Relaxed surfaces of SiGe (F-43m)

Miller indices refer to the conventional cell with roughly a = 5.5 Å. A slab's termination, or an adsorbate's site, needn't be the most stable one. Unless it was free, the lattice is the bulk crystal's, which may come from another functional.

A (110) slab (4 Ge and 4 Si atoms), relaxed in r2SCAN:
8
Lattice="3.921 0 0 0 5.5451 0 0 0 19.7815" pbc="T T F"
Ge 1.96 1.446 6.665
Si 0 0.272 7.424
Si 1.96 2.601 8.829
Ge 0 4.002 8.931
Ge 1.96 1.229 10.85
Si 0 5.374 10.952
Si 1.96 3.045 12.357
Ge 0 4.218 13.117

A (110) slab with CO added as an adsorbate (1 C, 8 Ge, 1 O and 8 Si atoms), relaxed in r2SCAN with the first 8 atoms held:
18
Lattice="3.921 5.5451 0 -3.921 5.5451 0 0 0 19.7815" pbc="T T F"
Ge -1.96 6.991 5.415
Ge 1.96 6.991 5.415
Si 0 0.272 6.174
Si 0 5.818 6.174
Si -1.96 8.146 7.579
Si 1.96 8.146 7.579
Ge 0 4.002 7.681
Ge 0 9.547 7.681
Ge -1.958 6.779 9.55
Ge 1.963 6.774 9.615
Si -0.016 5.382 9.698
Si 0.021 10.927 9.698
Si -1.958 3.039 11.151
Si 1.964 2.913 11.274
Ge -0.03 4.267 11.885
Ge 0.036 9.813 11.887
C -1.957 7.474 12.832
O -1.956 6.99 13.864
